Relaxed structures: R3m MoS2(0001) on C2/m In2Si2O7(110)

9 cells of MoS2(0001) on 3 of In2Si2O7(110), with [10-10] along [1-10]; the film is strained by +1.3% and −4.5% in the plane and +1.4% along its normal. The learned potential PET-MAD placed the film on the substrate, for up to three pairs of terminations. DFT then relaxed up to 6 Å on each side of the interface, with the rest of the substrate held and the rest of the film rigid, and the same atoms of each slab alone.

The interface (24 In, 36 Mo, 84 O, 72 S and 24 Si atoms), relaxed in r2SCAN+rVV10:
240
Lattice="-0.7343 5.3919 0 -14.1124 0 0 0 0 57.6" pbc="T T F"
O -9.827 2.636 6.66
O -5.123 2.636 6.66
O -0.419 2.636 6.66
O -11.467 0.377 6.882
O -6.763 0.377 6.882
O -2.059 0.377 6.882
In -13.142 4 7.345
In -8.437 4 7.345
In -3.733 4 7.345
Si -10.723 1.642 7.598
Si -6.019 1.642 7.598
Si -1.315 1.642 7.598
O -11.825 2.641 8.352
O -7.121 2.641 8.352
O -2.417 2.641 8.352
O -9.761 1.056 8.78
O -5.056 1.056 8.78
O -0.352 1.056 8.78
O -13.801 4.264 9.305
O -9.097 4.264 9.305
O -4.393 4.264 9.305
Si -13.943 0.081 9.961
Si -9.239 0.081 9.961
Si -4.534 0.081 9.961
In -12.347 2.989 10.417
In -7.643 2.989 10.417
In -2.938 2.989 10.417
O -11.241 4.825 10.746
O -6.537 4.825 10.746
O -1.833 4.825 10.746
O -13.046 1.05 10.921
O -8.342 1.05 10.921
O -3.638 1.05 10.921
O -10.926 2.233 11.971
O -6.222 2.233 11.971
O -1.518 2.233 11.971
O -13.514 3.912 11.977
O -8.81 3.912 11.977
O -4.106 3.912 11.977
In -11.611 0.275 12.406
In -6.907 0.275 12.406
In -2.203 0.275 12.406
Si -10.004 3.252 12.856
Si -5.3 3.252 12.856
Si -0.596 3.252 12.856
O -10.926 4.385 13.588
O -6.222 4.385 13.588
O -1.518 4.385 13.588
O -13.963 2.394 13.998
O -9.259 2.394 13.998
O -4.555 2.394 13.998
O -12.296 0.402 14.408
O -7.592 0.402 14.408
O -2.888 0.402 14.408
Si -13.218 1.535 15.14
Si -8.514 1.535 15.14
Si -3.81 1.535 15.14
In -11.611 4.512 15.59
In -6.907 4.512 15.59
In -2.203 4.512 15.59
O -9.708 0.875 16.019
O -5.004 0.875 16.019
O -0.3 0.875 16.019
O -12.296 2.554 16.025
O -7.592 2.554 16.025
O -2.888 2.554 16.025
O -12.045 0.02 17.156
O -7.341 0.02 17.156
O -2.637 0.02 17.156
O -10.192 3.732 17.15
O -5.488 3.732 17.15
O -0.784 3.732 17.15
In -10.877 1.774 17.585
In -6.173 1.774 17.585
In -1.468 1.774 17.585
Si -13.974 4.751 18.035
Si -9.27 4.751 18.035
Si -4.566 4.751 18.035
O -14.162 0.493 18.768
O -9.458 0.493 18.768
O -4.754 0.493 18.768
O -13.229 3.893 19.177
O -8.525 3.893 19.177
O -3.821 3.893 19.177
O -11.562 1.901 19.587
O -6.857 1.901 19.587
O -2.153 1.901 19.587
Si -12.484 3.034 20.319
Si -7.78 3.034 20.319
Si -3.075 3.034 20.319
In -10.143 0.619 20.77
In -5.438 0.619 20.77
In -0.734 0.619 20.77
O -13.678 2.374 21.198
O -8.974 2.374 21.198
O -4.27 2.374 21.198
O -11.562 4.053 21.204
O -6.857 4.053 21.204
O -2.153 4.053 21.204
O -14.144 5.238 22.241
O -9.445 5.237 22.248
O -4.737 5.239 22.23
O -11.244 1.469 22.422
O -6.548 1.469 22.429
O -1.846 1.481 22.411
In -5.426 3.298 22.748
In -0.715 3.295 22.75
In -10.125 3.293 22.765
Si -12.505 0.806 23.205
Si -7.814 0.813 23.212
Si -3.106 0.816 23.192
O -13.379 2.004 23.885
O -8.688 2.004 23.905
O -3.99 1.999 23.886
O -3.289 5.199 24.326
O -12.706 5.188 24.352
O -8.024 5.196 24.364
O -10.641 3.622 24.829
O -1.237 3.614 24.804
O -5.938 3.658 24.804
Si -11.754 4.624 25.549
Si -7.058 4.638 25.547
Si -2.342 4.63 25.517
In -14.036 2.275 25.843
In -4.666 2.289 25.841
In -9.343 2.269 25.884
O -0.864 0.497 26.238
O -10.304 0.499 26.283
O -5.621 0.525 26.282
O -12.655 3.644 26.497
O -7.927 3.632 26.497
O -3.265 3.665 26.457
S -12.394 1.398 29.129
S -9.295 2.015 29.096
S -11.204 4.392 29.12
S -8.112 5.016 29.134
S -4.311 0.213 29.205
S -1.326 0.809 29.231
S -6.191 2.612 29.157
S -14.294 3.783 29.182
S -3.183 3.195 29.262
Mo -13.743 0.201 30.749
Mo -10.69 0.804 30.67
Mo -7.627 1.412 30.689
Mo -12.58 3.199 30.707
Mo -9.522 3.813 30.679
Mo -6.468 4.405 30.73
Mo -4.575 1.997 30.791
Mo -1.521 2.594 30.811
Mo -3.416 4.993 30.811
S -9.31 2.01 32.24
S -12.326 1.408 32.275
S -6.282 2.605 32.305
S -14.209 3.805 32.325
S -11.182 4.413 32.254
S -8.16 5.013 32.27
S -4.378 0.193 32.352
S -1.27 0.792 32.366
S -3.195 3.189 32.382
S -9.148 0.212 35.423
S -6.093 0.811 35.423
S -3.039 1.41 35.423
S -14.097 2.01 35.423
S -11.042 2.609 35.423
S -7.988 3.208 35.423
S -4.933 3.807 35.423
S -1.879 4.406 35.423
S -12.936 5.005 35.423
Mo -4.425 0.211 36.992
Mo -1.371 0.81 36.992
Mo -12.428 1.409 36.992
Mo -9.374 2.009 36.992
Mo -6.319 2.608 36.992
Mo -3.265 3.207 36.992
Mo -14.323 3.806 36.992
Mo -11.268 4.405 36.992
Mo -8.214 5.004 36.992
S -9.145 0.212 38.561
S -6.091 0.811 38.561
S -3.036 1.41 38.561
S -14.094 2.009 38.561
S -11.04 2.608 38.561
S -7.985 3.208 38.561
S -4.931 3.807 38.561
S -1.876 4.406 38.561
S -12.934 5.005 38.561
S -13.852 0.212 41.71
S -10.797 0.811 41.71
S -7.743 1.41 41.71
S -4.688 2.01 41.71
S -1.634 2.609 41.71
S -12.692 3.208 41.71
S -9.637 3.807 41.71
S -6.583 4.406 41.71
S -3.528 5.005 41.71
Mo -9.129 0.211 43.279
Mo -6.075 0.81 43.279
Mo -3.02 1.409 43.279
Mo -14.078 2.009 43.279
Mo -11.024 2.608 43.279
Mo -7.969 3.207 43.279
Mo -4.915 3.806 43.279
Mo -1.86 4.405 43.279
Mo -12.918 5.004 43.279
S -13.849 0.212 44.849
S -10.795 0.811 44.849
S -7.74 1.41 44.849
S -4.686 2.009 44.849
S -1.631 2.608 44.849
S -12.689 3.208 44.849
S -9.635 3.807 44.849
S -6.58 4.406 44.849
S -3.526 5.005 44.849
S -4.521 0.237 47.885
S -1.467 0.836 47.885
S -12.525 1.435 47.885
S -9.47 2.035 47.885
S -6.416 2.634 47.885
S -3.361 3.233 47.885
S -14.419 3.832 47.885
S -11.365 4.431 47.885
S -8.31 5.03 47.885
Mo -13.912 0.234 49.453
Mo -10.857 0.833 49.453
Mo -7.802 1.433 49.453
Mo -4.748 2.032 49.453
Mo -1.694 2.631 49.453
Mo -12.751 3.23 49.453
Mo -9.697 3.829 49.453
Mo -6.642 4.428 49.453
Mo -3.588 5.027 49.453
S -4.519 0.236 51.023
S -1.464 0.835 51.023
S -12.522 1.434 51.023
S -9.468 2.033 51.023
S -6.413 2.632 51.023
S -3.359 3.232 51.023
S -14.417 3.831 51.023
S -11.362 4.43 51.023
S -8.308 5.029 51.023

The strained slab of R3m MoS2(0001) alone (36 Mo and 72 S atoms), relaxed in r2SCAN+rVV10:
108
Lattice="-0.7343 5.3919 0 -14.1124 0 0 0 0 35.84" pbc="T T F"
S -4.366 0.195 7.033
S -1.31 0.793 7.033
S -12.369 1.393 7.033
S -9.315 1.992 7.033
S -6.261 2.591 7.033
S -3.205 3.19 7.033
S -14.263 3.789 7.033
S -11.21 4.388 7.033
S -8.155 4.987 7.032
Mo -13.758 0.193 8.602
Mo -10.704 0.792 8.602
Mo -7.65 1.391 8.602
Mo -4.596 1.99 8.602
Mo -1.54 2.589 8.601
Mo -12.598 3.188 8.602
Mo -9.544 3.787 8.601
Mo -6.489 4.387 8.602
Mo -3.435 4.986 8.602
S -4.369 0.195 10.169
S -1.314 0.795 10.169
S -12.372 1.393 10.17
S -9.318 1.993 10.169
S -6.264 2.592 10.169
S -3.209 3.19 10.17
S -14.266 3.79 10.169
S -11.212 4.389 10.17
S -8.158 4.987 10.17
S -9.146 0.219 13.208
S -6.092 0.818 13.208
S -3.037 1.417 13.208
S -14.095 2.016 13.208
S -11.041 2.615 13.208
S -7.986 3.214 13.208
S -4.932 3.813 13.208
S -1.877 4.412 13.208
S -12.935 5.012 13.208
Mo -4.424 0.218 14.777
Mo -1.369 0.817 14.777
Mo -12.427 1.416 14.777
Mo -9.372 2.015 14.777
Mo -6.318 2.614 14.777
Mo -3.263 3.213 14.777
Mo -14.321 3.812 14.777
Mo -11.267 4.412 14.777
Mo -8.212 5.011 14.777
S -9.144 0.219 16.346
S -6.089 0.818 16.346
S -3.035 1.417 16.346
S -14.092 2.016 16.346
S -11.038 2.615 16.346
S -7.984 3.214 16.346
S -4.929 3.813 16.346
S -1.875 4.412 16.346
S -12.932 5.012 16.346
S -13.85 0.219 19.496
S -10.796 0.818 19.496
S -7.741 1.417 19.496
S -4.687 2.016 19.496
S -1.632 2.615 19.496
S -12.69 3.214 19.496
S -9.636 3.813 19.496
S -6.581 4.412 19.496
S -3.527 5.012 19.496
Mo -9.128 0.218 21.065
Mo -6.073 0.817 21.065
Mo -3.019 1.416 21.065
Mo -14.076 2.015 21.065
Mo -11.022 2.614 21.065
Mo -7.967 3.213 21.065
Mo -4.913 3.812 21.065
Mo -1.859 4.412 21.065
Mo -12.916 5.011 21.065
S -13.848 0.219 22.634
S -10.793 0.818 22.634
S -7.739 1.417 22.634
S -4.684 2.016 22.634
S -1.63 2.615 22.634
S -12.688 3.214 22.634
S -9.633 3.813 22.634
S -6.579 4.412 22.634
S -3.524 5.012 22.634
S -4.52 0.244 25.67
S -1.466 0.843 25.67
S -12.523 1.442 25.67
S -9.469 2.041 25.67
S -6.414 2.64 25.67
S -3.36 3.239 25.67
S -14.418 3.838 25.67
S -11.363 4.438 25.67
S -8.309 5.037 25.67
Mo -13.91 0.241 27.238
Mo -10.855 0.84 27.238
Mo -7.801 1.439 27.238
Mo -4.747 2.038 27.238
Mo -1.692 2.637 27.238
Mo -12.75 3.236 27.238
Mo -9.695 3.836 27.238
Mo -6.641 4.435 27.238
Mo -3.586 5.034 27.238
S -4.517 0.243 28.808
S -1.463 0.842 28.808
S -12.521 1.441 28.808
S -9.466 2.04 28.808
S -6.412 2.639 28.808
S -3.357 3.238 28.808
S -14.415 3.837 28.808
S -11.361 4.436 28.808
S -8.306 5.036 28.808
